Relaxed structures from a DFT study of Zn on Ga's site next to Zn on Ga's site in InGaZnO4 (P2/m)

They can include metastable forms and reference structures, such as a clean host or a free molecule. Learned potentials proposed many of the starting structures, and made any amorphous part.

A periodic cell (Ga22In24O96Zn26, charge +1, net moment 3 μB), relaxed in HSE06:
168
Lattice="-9.4983 3.2922 -8.6329 -2.0037 -9.8765 8.6329 -7.7547 6.5843 8.6329" pbc="T T T"
O -11.465 4.922 -5.462
O -8.618 3.295 -5.326
In -10.502 0.005 -4.278
In -7.63 1.657 -4.326
In -10.504 3.292 -4.282
O -6.627 0.006 -3.299
O -12.408 3.322 -3.275
O -9.553 -1.647 -3.188
O -9.527 1.647 -3.163
Zn -12.444 0.009 -1.294
Zn -6.807 0.03 -1.337
Ga -3.763 1.801 -1.291
Zn -12.44 3.3 -1.297
Zn -6.702 3.314 -1.343
Zn -12.438 6.581 -1.336
Ga -15.292 8.224 -1.25
Ga -9.574 -1.64 -1.24
Ga -9.563 1.657 -1.227
Ga -9.55 4.931 -1.243
O -4.786 0.177 -1.128
O -10.462 -3.288 -1.036
O -10.465 0.006 -1.033
O -10.467 3.296 -1.027
O -7.729 -1.639 -0.941
O -13.462 1.655 -0.92
O -7.723 1.684 -0.915
O -13.452 4.944 -0.911
O -3.873 -1.644 0.759
O -9.542 -4.937 0.926
O -9.536 -1.646 0.933
O -1.028 0.046 0.914
O -9.538 1.641 0.938
O -3.814 1.607 0.856
O -15.304 4.939 0.926
O -9.536 4.936 0.94
O -15.305 8.23 0.921
O -12.554 -3.287 1.047
O -6.774 -3.29 0.998
O -12.543 0.004 1.049
O -6.774 0.002 1.008
O -12.543 3.294 1.06
O -6.788 3.299 1.051
O -12.541 6.586 1.065
Ga -7.702 -4.942 1.237
Ga -13.458 -1.642 1.246
Ga -7.696 -1.644 1.248
Ga -13.456 1.649 1.246
Ga -7.695 1.656 1.248
Ga -13.462 4.944 1.228
Zn -10.583 -6.585 1.319
Zn -10.569 -3.297 1.315
Zn -10.562 -0.001 1.33
Zn -10.557 3.293 1.318
Zn -16.332 6.586 1.326
Zn -4.809 -3.26 1.374
Zn -1.962 -1.645 1.371
Zn -4.808 -0.029 1.375
O -7.694 -4.921 3.176
O -13.454 -1.647 3.19
O -7.684 -1.648 3.18
O -13.458 1.646 3.193
O -7.688 1.638 3.19
O -13.48 4.94 3.177
O -7.702 4.935 3.209
O -13.463 8.237 3.181
O -10.607 -3.294 3.302
O -4.84 -3.272 3.317
O -1.958 -1.646 3.32
O -10.607 0.001 3.317
O -4.837 -0.02 3.318
O -16.34 3.296 3.322
O -10.59 3.28 3.307
O -4.848 3.276 3.3
O -16.359 6.589 3.322
O -10.589 6.594 3.305
In -6.758 -6.57 4.282
In -9.633 -4.937 4.302
In -3.874 -4.934 4.318
In -12.507 -3.3 4.297
In -6.75 -3.287 4.323
In -9.629 -1.654 4.305
In -15.38 -1.65 4.304
In -12.51 -0.012 4.305
In -6.745 -0.005 4.321
In -15.38 1.642 4.321
In -9.618 1.64 4.311
In -3.874 1.646 4.323
In -12.504 3.296 4.261
In -6.748 3.288 4.323
In -15.38 4.944 4.317
In -9.628 4.936 4.312
In -12.505 6.586 4.252
In -3.864 -1.645 4.389
O -8.648 -6.578 5.304
O -2.894 -6.577 5.305
O -14.398 -3.289 5.314
O -8.652 -3.295 5.31
O -14.401 -0.001 5.319
O -8.647 -0.016 5.306
O -14.381 3.298 5.34
O -8.656 3.28 5.334
O -5.821 -8.22 5.427
O -11.559 -4.936 5.441
O -5.801 -4.932 5.43
O -2.91 -3.321 5.358
O -11.552 -1.66 5.433
O -11.569 1.643 5.439
O -5.796 1.633 5.437
O -17.304 1.663 5.44
O -11.59 4.941 5.378
O -5.802 -1.647 5.451
Zn -2.925 -6.532 7.29
Zn -8.695 -3.304 7.301
Zn -8.668 -0.059 7.292
Zn -14.452 -0.02 7.3
Zn -8.622 3.175 7.339
Zn -14.554 3.277 7.301
Zn -11.577 4.939 7.341
Zn -8.633 6.69 7.347
Ga -5.804 -4.89 7.379
Ga -11.547 -1.697 7.375
Ga -5.803 -1.639 7.404
Ga -11.511 1.492 7.351
Ga -17.308 1.649 7.384
Ga -5.787 1.636 7.387
O -12.535 3.116 7.511
O -9.585 4.929 7.463
O -6.732 -6.512 7.587
O -12.472 -3.313 7.601
O -6.723 -3.272 7.587
O -12.475 -0.074 7.592
O -18.178 0.002 7.56
O -6.71 0 7.588
O -6.67 3.28 7.559
O -3.96 -8.157 7.654
O -9.718 -4.935 7.7
O -3.972 -4.923 7.712
O -15.457 -1.659 7.711
O -9.714 -1.669 7.702
O -15.474 1.62 7.702
O -9.703 1.567 7.666
O -11.566 1.687 9.495
O -5.8 -4.933 9.575
O -11.539 -1.647 9.574
O -5.8 -1.643 9.567
O -8.778 3.249 9.552
O -8.793 -3.298 9.686
O -14.544 -0.001 9.676
O -8.802 -0.011 9.694
Ga -3.951 -8.235 9.864
Zn -6.818 -6.583 9.95
Ga -9.703 -4.937 9.894
Zn -12.562 -3.293 9.947
Ga -9.703 -1.657 9.889
Ga -15.465 -1.648 9.86
Zn -12.567 -0.004 9.943
Ga -9.696 1.65 9.864
Zn -6.819 -3.289 9.969
Zn -6.819 0.005 9.961
O -9.7 -1.655 11.836
O -9.713 1.665 11.804
O -12.601 0.01 11.931
O -6.86 -3.29 11.954
In -11.623 -1.644 12.942
In -8.755 0.005 12.928
In -8.756 -3.295 12.97
O -10.667 -3.292 13.975
O -7.796 -4.946 14.067

A periodic cell (Ga22In24O96Zn26, net moment 2 μB), relaxed in HSE06:
168
Lattice="-9.4983 3.2922 -8.6329 -2.0037 -9.8765 8.6329 -7.7547 6.5843 8.6329" pbc="T T T"
O -11.426 4.921 -5.432
O -8.615 3.288 -5.311
In -7.626 1.644 -4.314
In -10.494 -0.007 -4.241
In -10.494 3.297 -4.246
O -6.635 -0.004 -3.322
O -12.419 3.317 -3.283
O -9.538 -1.657 -3.174
O -9.522 1.646 -3.151
Zn -12.444 -0.005 -1.3
Zn -6.695 0.01 -1.336
Ga -3.82 1.657 -1.254
Zn -12.442 3.294 -1.305
Zn -6.691 3.291 -1.322
Zn -12.439 6.587 -1.34
Ga -15.297 8.23 -1.253
Ga -9.545 -1.65 -1.226
Ga -9.544 1.642 -1.213
Ga -9.546 4.94 -1.231
O -10.463 -3.293 -1.039
O -10.461 -0.006 -1.048
O -10.46 3.294 -1.037
O -7.7 -1.643 -0.918
O -4.756 0.061 -0.926
O -13.467 1.646 -0.93
O -7.701 1.65 -0.909
O -13.457 4.946 -0.923
O -9.544 -4.941 0.932
O -9.548 -1.646 0.93
O -0.998 0.06 0.929
O -9.548 1.638 0.922
O -15.303 4.934 0.908
O -9.537 4.937 0.93
O -15.305 8.227 0.917
O -12.536 -3.282 1.049
O -12.54 0.001 1.036
O -3.767 1.691 0.966
O -12.545 3.29 1.037
O -12.544 6.589 1.047
O -6.819 -3.298 1.073
O -3.788 -1.646 1.093
O -6.821 0.006 1.089
O -6.79 3.295 1.055
Ga -7.709 -4.947 1.249
Ga -13.456 -1.644 1.242
Ga -13.458 1.643 1.23
Ga -13.461 4.941 1.212
Zn -10.56 -6.58 1.335
Zn -4.846 -3.376 1.282
Zn -10.563 -3.296 1.325
Ga -7.708 -1.647 1.252
Zn -10.565 -0.004 1.339
Zn -4.846 0.085 1.283
Ga -7.709 1.656 1.258
Zn -10.562 3.289 1.304
Zn -16.309 6.573 1.335
Zn -1.801 -1.648 1.416
O -13.482 4.938 3.15
O -7.702 -4.949 3.195
O -7.707 -1.65 3.197
O -13.452 -1.644 3.19
O -13.461 1.636 3.174
O -7.71 1.662 3.206
O -7.701 4.94 3.198
O -13.467 8.241 3.173
O -10.602 -3.295 3.314
O -4.839 -3.278 3.285
O -1.932 -1.648 3.342
O -10.607 -0.001 3.321
O -4.837 -0.017 3.286
O -16.354 3.295 3.31
O -10.585 3.266 3.283
O -4.861 3.295 3.319
O -16.37 6.587 3.321
O -10.584 6.61 3.282
In -12.51 3.286 4.245
In -12.511 6.59 4.24
In -6.756 -6.587 4.322
In -9.627 -4.942 4.315
In -3.873 -4.937 4.293
In -12.501 -3.292 4.312
In -6.748 -3.295 4.299
In -15.38 -1.643 4.309
In -9.628 -1.65 4.324
In -12.507 -0.001 4.32
In -6.749 -0.002 4.293
In -15.381 1.649 4.317
In -9.633 1.647 4.339
In -3.873 1.645 4.294
In -6.757 3.293 4.339
In -15.378 4.939 4.314
In -9.63 4.939 4.273
In -3.876 -1.647 4.36
O -8.655 -6.588 5.322
O -2.897 -6.578 5.312
O -14.401 -3.292 5.311
O -8.646 -3.299 5.315
O -14.406 0.002 5.318
O -8.645 -0.004 5.313
O -14.39 3.295 5.311
O -8.669 3.308 5.347
O -11.574 4.939 5.291
O -5.829 -8.249 5.434
O -5.799 -4.933 5.43
O -2.923 -3.319 5.35
O -11.557 -1.649 5.442
O -5.805 -1.649 5.435
O -5.797 1.629 5.427
O -17.306 1.656 5.438
O -11.579 1.663 5.432
O -11.547 -4.929 5.458
Zn -11.705 4.939 7.216
Zn -2.944 -6.563 7.301
Zn -8.692 -3.301 7.301
Zn -14.446 0.003 7.308
Zn -8.695 -0.025 7.301
Zn -8.66 3.206 7.35
Zn -14.448 3.287 7.298
Ga -5.807 -4.932 7.378
Ga -11.552 -1.649 7.39
Ga -5.81 -1.648 7.383
Ga -11.574 1.635 7.377
Ga -5.797 1.635 7.375
Ga -17.299 1.653 7.383
Zn -8.66 6.668 7.35
O -6.686 3.285 7.543
O -9.718 4.938 7.54
O -6.72 -6.568 7.584
O -12.468 -3.294 7.596
O -6.716 -3.292 7.582
O -18.189 0.005 7.559
O -12.472 -0.012 7.583
O -6.716 -0.004 7.577
O -3.988 -8.188 7.664
O -9.709 -4.94 7.71
O -3.973 -4.937 7.716
O -9.711 -1.662 7.694
O -15.46 -1.647 7.703
O -15.465 1.647 7.7
O -9.739 1.6 7.666
O -12.508 3.231 7.703
O -11.537 -1.648 9.549
O -5.799 -4.923 9.571
O -5.801 -1.645 9.555
O -11.522 1.603 9.601
O -8.75 3.23 9.558
O -8.794 -3.294 9.683
O -14.545 0 9.671
O -8.79 -0.017 9.681
Ga -3.936 -8.221 9.888
Ga -9.7 -4.937 9.882
Zn -12.564 -3.288 9.932
Ga -9.703 -1.654 9.887
Ga -15.463 -1.644 9.858
Ga -9.687 1.634 9.886
Zn -6.815 -6.561 9.964
Zn -6.818 -3.285 9.964
Zn -12.566 -0.022 9.965
Zn -6.815 0 9.954
O -9.711 -1.653 11.835
O -9.68 1.664 11.831
O -6.864 -3.286 11.95
O -12.613 -0.008 11.953
In -8.754 0.002 12.943
In -8.762 -3.291 12.966
In -11.637 -1.648 12.972
O -10.67 -3.307 13.98
O -7.802 -4.935 14.068

A periodic cell (Ga22In24O96Zn26, charge -1, net moment 1 μB), relaxed in HSE06:
168
Lattice="-9.4983 3.2922 -8.6329 -2.0037 -9.8765 8.6329 -7.7547 6.5843 8.6329" pbc="T T T"
O -11.453 4.932 -5.45
O -8.6 3.297 -5.321
In -10.498 0 -4.272
In -7.636 1.655 -4.295
In -10.502 3.29 -4.31
O -6.631 -0.003 -3.354
O -12.418 3.293 -3.326
O -9.557 -1.666 -3.197
O -9.558 1.662 -3.194
Zn -6.697 -0.003 -1.402
Zn -12.44 0 -1.33
Ga -3.803 1.646 -1.257
Zn -12.439 3.293 -1.331
Zn -6.703 3.294 -1.261
Ga -9.563 4.951 -1.268
Zn -12.446 6.579 -1.34
Ga -15.306 8.223 -1.254
Ga -9.558 -1.649 -1.202
Ga -9.558 1.644 -1.198
O -10.468 -3.328 -1.101
O -10.481 -0.002 -1.146
O -10.471 3.322 -1.1
O -7.695 -1.618 -1.007
O -4.728 -0.001 -1.028
O -7.696 1.609 -1
O -13.452 1.649 -0.924
O -13.456 4.939 -0.92
O -9.655 -1.653 0.831
O -9.656 1.653 0.837
O -9.535 -4.949 0.922
O -3.778 -1.664 0.932
O -3.78 1.662 0.923
O -15.297 4.942 0.929
O -9.542 4.94 0.93
O -15.298 8.226 0.928
O -6.741 -3.419 0.965
O -12.542 -3.301 1.035
O -12.551 -0.001 1.045
O -1.037 -0.001 1.043
O -12.549 3.295 1.046
O -6.734 3.411 0.968
O -6.714 0 1.091
O -12.547 6.58 1.059
Ga -13.442 -1.649 1.23
Ga -13.445 1.645 1.245
Ga -13.454 4.934 1.247
Zn -10.558 -6.583 1.326
Ga -7.697 -4.972 1.255
Zn -10.559 -3.299 1.316
Zn -4.823 -3.305 1.318
Zn -7.749 -1.751 1.273
Ga -1.94 -1.649 1.252
Zn -10.559 -0.001 1.323
Zn -4.73 0 1.324
Zn -7.751 1.749 1.281
Zn -10.569 3.293 1.326
Zn -16.312 6.585 1.347
O -7.706 -4.947 3.202
O -13.447 -1.653 3.179
O -1.95 -1.648 3.192
O -13.45 1.644 3.192
O -13.458 4.926 3.189
O -7.706 4.942 3.19
O -13.461 8.241 3.191
O -10.593 -3.29 3.307
O -4.862 -3.287 3.307
O -7.691 -1.634 3.276
O -10.594 0.001 3.315
O -4.875 0.002 3.297
O -7.695 1.643 3.285
O -16.352 3.282 3.311
O -10.607 3.292 3.319
O -4.855 3.287 3.313
O -16.36 6.582 3.327
O -10.6 6.586 3.295
In -6.764 -6.582 4.341
In -9.628 -4.938 4.33
In -3.884 -4.935 4.302
In -12.5 -3.291 4.293
In -6.757 -3.284 4.322
In -15.378 -1.652 4.304
In -9.617 -1.643 4.324
In -3.884 -1.647 4.305
In -12.495 -0.003 4.302
In -15.377 1.64 4.328
In -9.62 1.648 4.332
In -3.882 1.646 4.308
In -12.507 3.289 4.33
In -6.757 3.287 4.328
In -15.388 4.924 4.338
In -9.63 4.941 4.31
In -12.502 6.584 4.275
In -6.766 0.002 4.37
O -8.657 -6.582 5.344
O -2.916 -6.583 5.306
O -14.399 -3.295 5.309
O -8.656 -3.299 5.333
O -2.923 -3.292 5.309
O -14.394 -0.019 5.306
O -14.4 3.28 5.334
O -8.662 3.317 5.339
O -5.807 -8.245 5.431
O -11.57 -4.921 5.418
O -5.803 -4.928 5.439
O -11.557 -1.649 5.438
O -8.678 0.002 5.367
O -17.319 1.624 5.409
O -11.553 1.64 5.44
O -11.559 4.954 5.433
O -5.785 -1.643 5.462
O -5.781 1.645 5.463
Zn -2.94 -6.591 7.297
Zn -8.696 -3.282 7.312
Zn -14.45 -0.016 7.297
Zn -8.697 0.007 7.339
Zn -8.697 3.3 7.32
Zn -8.696 6.583 7.293
Ga -5.799 -4.939 7.386
Ga -11.561 -1.64 7.379
Ga -5.796 -1.645 7.4
Ga -17.314 1.627 7.36
Ga -11.555 1.648 7.386
Ga -5.8 1.647 7.401
Zn -14.459 3.282 7.366
Ga -11.558 4.938 7.377
O -6.696 -6.586 7.555
O -12.477 -3.281 7.592
O -6.712 -3.291 7.595
O -18.225 -0.015 7.581
O -12.469 0.003 7.584
O -6.71 0.001 7.597
O -15.486 1.607 7.635
O -12.449 3.295 7.564
O -6.716 3.29 7.585
O -3.965 -8.238 7.69
O -9.738 -4.906 7.66
O -3.956 -4.943 7.695
O -15.471 -1.663 7.693
O -9.725 -1.639 7.712
O -9.717 1.657 7.711
O -9.718 4.949 7.699
O -5.783 -4.937 9.554
O -11.555 -1.638 9.564
O -5.791 -1.644 9.561
O -11.541 1.638 9.565
O -8.793 -3.265 9.674
O -14.55 -0.028 9.661
O -8.79 0.01 9.671
O -8.786 3.296 9.669
Ga -3.946 -8.231 9.871
Ga -9.7 -4.91 9.87
Zn -12.565 -3.294 9.937
Zn -6.81 -3.295 9.946
Ga -15.464 -1.657 9.882
Ga -9.712 -1.631 9.87
Ga -9.704 1.654 9.883
Zn -6.821 -6.572 9.955
Zn -12.576 0.004 9.954
Zn -6.809 -0.002 9.963
O -9.713 -1.636 11.813
O -9.704 1.652 11.823
O -6.851 -3.298 11.933
O -12.626 0.003 11.943
In -8.76 -3.296 12.925
In -11.637 -1.642 12.936
In -8.759 0.001 12.955
O -10.659 -3.284 13.94
O -7.808 -4.941 14.066

A periodic cell (Ga22In24O96Zn26, charge +1, net moment 3 μB), relaxed in DD-r2SCAN (24.7% exact exchange):
168
Lattice="-9.4467 3.2725 -8.5453 -1.9887 -9.8174 8.5453 -7.7065 6.545 8.5453" pbc="T T T"
O -11.406 4.89 -5.407
O -8.575 3.276 -5.275
In -7.59 1.646 -4.285
In -10.446 0.004 -4.233
In -10.447 3.272 -4.235
O -6.594 0.005 -3.27
O -9.502 -1.639 -3.152
O -12.336 3.306 -3.227
O -9.475 1.637 -3.126
Zn -12.371 0.008 -1.262
Zn -6.783 0.028 -1.324
Ga -3.739 1.798 -1.27
Zn -12.368 3.281 -1.264
Zn -6.664 3.294 -1.322
Zn -12.367 6.544 -1.31
Ga -9.526 -1.631 -1.221
Ga -9.511 1.646 -1.206
Ga -9.499 4.9 -1.223
Ga -15.208 8.177 -1.232
O -4.766 0.178 -1.146
O -10.403 -3.269 -1.018
O -10.404 0.005 -1.015
O -10.406 3.276 -1.009
O -7.692 -1.629 -0.93
O -13.388 1.644 -0.91
O -7.681 1.675 -0.906
O -13.379 4.917 -0.901
O -3.857 -1.635 0.74
O -3.794 1.587 0.838
O -9.485 -4.909 0.92
O -9.477 -1.639 0.929
O -1.03 0.041 0.901
O -9.479 1.628 0.932
O -15.218 4.913 0.917
O -9.48 4.907 0.933
O -15.218 8.183 0.914
O -12.484 -3.271 1.036
O -6.726 -3.27 0.98
O -12.47 0.002 1.034
O -6.725 0.001 0.99
O -12.472 3.275 1.045
O -6.748 3.277 1.039
O -12.471 6.549 1.05
Ga -7.654 -4.911 1.219
Ga -13.38 -1.635 1.23
Ga -7.645 -1.635 1.229
Ga -13.378 1.639 1.229
Ga -7.645 1.643 1.231
Ga -13.385 4.916 1.209
Zn -10.528 -6.546 1.298
Zn -10.51 -3.279 1.295
Zn -10.501 -0.003 1.311
Zn -10.497 3.271 1.296
Zn -16.246 6.551 1.303
Zn -4.779 -3.237 1.377
Zn -1.959 -1.636 1.361
Zn -4.777 -0.033 1.378
O -7.648 -4.887 3.142
O -7.635 -1.638 3.145
O -13.403 4.911 3.137
O -13.385 8.191 3.144
O -13.376 -1.638 3.156
O -13.38 1.634 3.156
O -7.641 1.624 3.156
O -7.656 4.905 3.172
O -10.547 -3.275 3.266
O -4.811 -3.249 3.299
O -1.955 -1.636 3.293
O -10.546 0 3.281
O -4.807 -0.023 3.3
O -16.25 3.277 3.28
O -10.529 3.258 3.267
O -4.818 3.253 3.266
O -16.271 6.55 3.282
O -10.529 6.557 3.266
In -6.718 -6.531 4.239
In -12.433 3.277 4.212
In -12.434 6.547 4.202
In -9.578 -4.908 4.258
In -3.852 -4.905 4.285
In -12.435 -3.281 4.255
In -6.712 -3.267 4.288
In -15.292 -1.639 4.26
In -9.574 -1.644 4.26
In -12.437 -0.012 4.264
In -6.707 -0.005 4.285
In -15.292 1.634 4.275
In -9.563 1.63 4.268
In -3.852 1.637 4.292
In -6.709 3.268 4.278
In -15.293 4.915 4.267
In -9.574 4.907 4.262
In -3.842 -1.635 4.369
O -8.598 -6.539 5.253
O -2.875 -6.54 5.258
O -14.314 -3.267 5.267
O -8.604 -3.276 5.263
O -2.889 -3.305 5.318
O -14.319 0 5.268
O -8.599 -0.017 5.258
O -14.299 3.28 5.281
O -8.606 3.262 5.281
O -11.524 4.912 5.321
O -5.789 -8.171 5.376
O -11.491 -4.907 5.391
O -5.77 -4.904 5.385
O -11.486 -1.651 5.382
O -5.774 -1.637 5.41
O -11.504 1.636 5.387
O -5.765 1.625 5.391
O -17.205 1.655 5.388
Zn -2.903 -6.491 7.227
Zn -8.643 -3.285 7.238
Zn -8.615 -0.062 7.229
Zn -14.366 -0.019 7.234
Zn -14.482 3.26 7.226
Ga -5.772 -4.861 7.316
Ga -11.482 -1.688 7.308
Ga -5.772 -1.628 7.343
Ga -11.44 1.475 7.283
Ga -17.209 1.638 7.315
Ga -5.756 1.628 7.324
Zn -8.568 3.15 7.269
Zn -11.507 4.91 7.267
Zn -8.578 6.656 7.276
O -12.467 3.096 7.405
O -9.525 4.9 7.371
O -6.693 -6.472 7.518
O -12.398 -3.295 7.529
O -6.685 -3.253 7.52
O -12.404 -0.075 7.517
O -18.072 0.002 7.487
O -6.671 0.002 7.52
O -6.631 3.263 7.488
O -3.934 -8.107 7.574
O -9.662 -4.907 7.624
O -3.95 -4.896 7.637
O -9.659 -1.66 7.625
O -15.369 -1.646 7.633
O -15.386 1.61 7.623
O -9.645 1.555 7.584
O -11.499 1.687 9.387
O -8.734 3.234 9.449
O -5.763 -4.905 9.482
O -11.47 -1.634 9.476
O -5.764 -1.633 9.472
O -8.742 -3.278 9.584
O -14.456 0.002 9.574
O -8.754 -0.008 9.592
Ga -3.929 -8.189 9.762
Zn -6.775 -6.549 9.842
Ga -9.642 -4.909 9.786
Zn -12.489 -3.272 9.836
Ga -15.372 -1.634 9.754
Ga -9.644 -1.647 9.782
Zn -12.491 0.001 9.836
Zn -6.782 0.008 9.85
Ga -9.642 1.643 9.759
Zn -6.78 -3.27 9.861
O -9.641 -1.645 11.712
O -9.659 1.658 11.683
O -6.818 -3.27 11.829
O -12.524 0.014 11.808
In -8.703 -3.274 12.838
In -11.554 -1.633 12.811
In -8.702 0.006 12.794
O -10.603 -3.273 13.834
O -7.748 -4.916 13.927

A periodic cell (Ga22In24O96Zn26, net moment 2 μB), relaxed in DD-r2SCAN (24.7% exact exchange):
168
Lattice="-9.4467 3.2725 -8.5453 -1.9887 -9.8174 8.5453 -7.7065 6.545 8.5453" pbc="T T T"
O -11.36 4.889 -5.38
O -8.57 3.269 -5.259
In -7.585 1.635 -4.269
In -10.436 -0.007 -4.19
In -10.436 3.278 -4.195
O -6.596 -0.004 -3.285
O -12.351 3.301 -3.241
O -9.483 -1.65 -3.137
O -9.466 1.636 -3.112
Zn -12.371 -0.006 -1.274
Zn -6.656 0.01 -1.314
Zn -12.37 3.276 -1.28
Zn -6.652 3.271 -1.299
Zn -12.367 6.549 -1.319
Ga -9.492 -1.64 -1.206
Ga -9.49 1.632 -1.192
Ga -3.8 1.646 -1.233
Ga -9.494 4.912 -1.211
Ga -15.211 8.181 -1.235
O -10.404 -3.274 -1.023
O -10.4 -0.006 -1.034
O -10.399 3.275 -1.022
O -7.656 -1.633 -0.908
O -4.728 0.059 -0.907
O -13.392 1.637 -0.922
O -7.657 1.639 -0.897
O -13.381 4.918 -0.913
O -9.488 -4.912 0.924
O -9.492 -1.636 0.922
O -0.994 0.057 0.912
O -9.491 1.627 0.914
O -15.215 4.906 0.899
O -9.481 4.908 0.923
O -15.216 8.178 0.909
O -12.464 -3.263 1.036
O -12.467 0.001 1.023
O -3.743 1.682 0.958
O -12.474 3.27 1.024
O -6.751 3.275 1.041
O -12.473 6.551 1.035
O -6.781 -3.278 1.062
O -3.757 -1.636 1.098
O -6.782 0.005 1.078
Ga -7.664 -4.917 1.232
Ga -13.376 -1.635 1.225
Ga -7.662 -1.637 1.236
Ga -13.379 1.633 1.213
Ga -7.663 1.646 1.241
Ga -13.383 4.913 1.193
Zn -10.501 -6.541 1.314
Zn -4.821 -3.359 1.266
Zn -10.503 -3.277 1.304
Zn -10.506 -0.004 1.32
Zn -4.821 0.088 1.267
Zn -10.503 3.269 1.281
Zn -16.217 6.535 1.315
Zn -1.775 -1.638 1.413
O -13.383 1.625 3.139
O -13.406 4.909 3.113
O -13.389 8.195 3.138
O -7.657 -4.92 3.161
O -13.372 -1.633 3.155
O -7.663 -1.641 3.164
O -7.664 1.653 3.171
O -10.522 3.244 3.243
O -7.653 4.911 3.161
O -10.52 6.575 3.242
O -10.539 -3.275 3.278
O -4.81 -3.256 3.252
O -1.922 -1.638 3.319
O -10.545 -0.001 3.287
O -4.807 -0.019 3.252
O -16.257 3.276 3.273
O -4.833 3.275 3.282
O -16.277 6.549 3.286
In -3.85 -4.907 4.249
In -6.709 -0.002 4.25
In -3.849 1.635 4.249
In -12.437 3.267 4.197
In -9.573 4.91 4.22
In -12.437 6.552 4.191
In -6.716 -6.548 4.281
In -9.57 -4.912 4.272
In -12.428 -3.272 4.268
In -6.708 -3.275 4.257
In -15.29 -1.633 4.264
In -9.571 -1.64 4.283
In -3.853 -1.637 4.327
In -12.433 0 4.279
In -15.291 1.64 4.274
In -9.577 1.638 4.298
In -6.717 3.274 4.297
In -15.288 4.91 4.271
O -11.504 4.91 5.228
O -8.604 -6.548 5.274
O -2.878 -6.537 5.263
O -14.317 -3.272 5.259
O -8.595 -3.28 5.267
O -2.906 -3.302 5.305
O -14.322 0.002 5.269
O -8.593 -0.002 5.265
O -14.303 3.276 5.261
O -8.619 3.292 5.295
O -5.796 -8.202 5.383
O -11.478 -4.897 5.407
O -5.765 -4.904 5.38
O -11.49 -1.639 5.392
O -5.773 -1.639 5.386
O -17.205 1.648 5.386
O -5.762 1.62 5.375
O -11.512 1.656 5.381
Zn -11.651 4.911 7.133
Zn -2.922 -6.523 7.235
Zn -8.637 -3.281 7.238
Zn -14.358 0.004 7.242
Zn -8.64 -0.024 7.237
Zn -14.361 3.269 7.232
Ga -5.772 -4.903 7.311
Ga -11.485 -1.637 7.322
Ga -5.777 -1.638 7.317
Ga -17.198 1.644 7.315
Ga -11.507 1.628 7.31
Ga -5.763 1.626 7.305
Zn -8.605 3.185 7.28
Zn -8.605 6.632 7.28
O -9.669 4.909 7.448
O -6.678 -6.53 7.513
O -12.394 -3.273 7.524
O -6.675 -3.272 7.511
O -18.08 0.006 7.485
O -12.398 -0.009 7.51
O -6.675 -0.003 7.506
O -6.644 3.267 7.469
O -3.964 -8.137 7.585
O -9.651 -4.911 7.633
O -3.949 -4.909 7.64
O -9.653 -1.652 7.615
O -15.369 -1.636 7.624
O -15.374 1.639 7.622
O -9.683 1.591 7.588
O -12.432 3.215 7.635
O -5.761 -4.893 9.477
O -11.466 -1.636 9.452
O -5.763 -1.634 9.459
O -11.45 1.592 9.507
O -8.698 3.214 9.454
O -8.74 -3.273 9.58
O -14.458 0.001 9.57
O -8.736 -0.015 9.579
Ga -3.908 -8.173 9.782
Ga -9.638 -4.907 9.775
Zn -12.49 -3.266 9.821
Ga -15.369 -1.632 9.752
Ga -9.642 -1.642 9.781
Zn -6.774 0.002 9.845
Ga -9.626 1.626 9.78
Zn -6.775 -6.521 9.854
Zn -6.778 -3.264 9.854
Zn -12.493 -0.022 9.856
O -9.65 -1.641 11.711
O -9.618 1.657 11.709
O -6.82 -3.265 11.825
O -12.537 -0.008 11.829
In -8.706 -3.27 12.835
In -11.565 -1.638 12.843
In -8.699 0.003 12.811
O -10.604 -3.289 13.84
O -7.752 -4.904 13.927
